Relaxed structures from a DFT study of these cases:
- cleavage on the (0001) plane of Ti (P63/mmc)
- the (0001) surface of Ti (P63/mmc); cut between atomic planes 2.32 Å apart

They can include metastable forms, forms that only their symmetry keeps from distorting, and reference structures, such as a clean host or a free molecule. Many lattices were held, and may come from another functional. Learned potentials proposed many of the starting structures, and made any amorphous part.

The crystal (Ti), relaxed in r2SCAN with the lattice free:
{"group": "P6_3/mmc", "cell": {"a": 2.936, "c": 4.638}, "sites": [["Ti", "2c", "1/3", "2/3", 0.25]]}

A slab (8 Ti atoms), relaxed in r2SCAN with the first 2 atoms held:
8
Lattice="2.936 0 0 1.468 2.5426 0 0 0 28.7" pbc="T T F"
Ti 1.468 0.848 13.207
Ti 2.936 1.695 15.526
Ti 2.936 1.695 6.368
Ti 1.468 0.848 8.52
Ti 2.936 1.695 10.905
Ti 1.468 0.848 17.828
Ti 2.936 1.695 20.212
Ti 1.468 0.848 22.365

A slab (8 Ti atoms, net moment 2.4 μB), relaxed in r2SCAN with the first 2 atoms held:
8
Lattice="2.936 0 0 1.468 2.5426 0 0 0 28.7" pbc="T T F"
Ti 1.466 0.848 13.206
Ti 2.934 1.696 15.525
Ti 2.927 1.692 6.305
Ti 1.461 0.845 8.502
Ti 2.933 1.695 10.907
Ti 1.466 0.847 17.824
Ti 2.934 1.689 20.229
Ti 1.466 0.84 22.426

The crystal (Ti), relaxed in PBEsol with the lattice free:
{"group": "P6_3/mmc", "cell": {"a": 2.902, "c": 4.59}, "sites": [["Ti", "2c", "1/3", "2/3", 0.25]]}

The crystal (Ti), relaxed in RPBE with the lattice free:
{"group": "P6_3/mmc", "cell": {"a": 2.966, "c": 4.694}, "sites": [["Ti", "2c", "1/3", "2/3", 0.25]]}
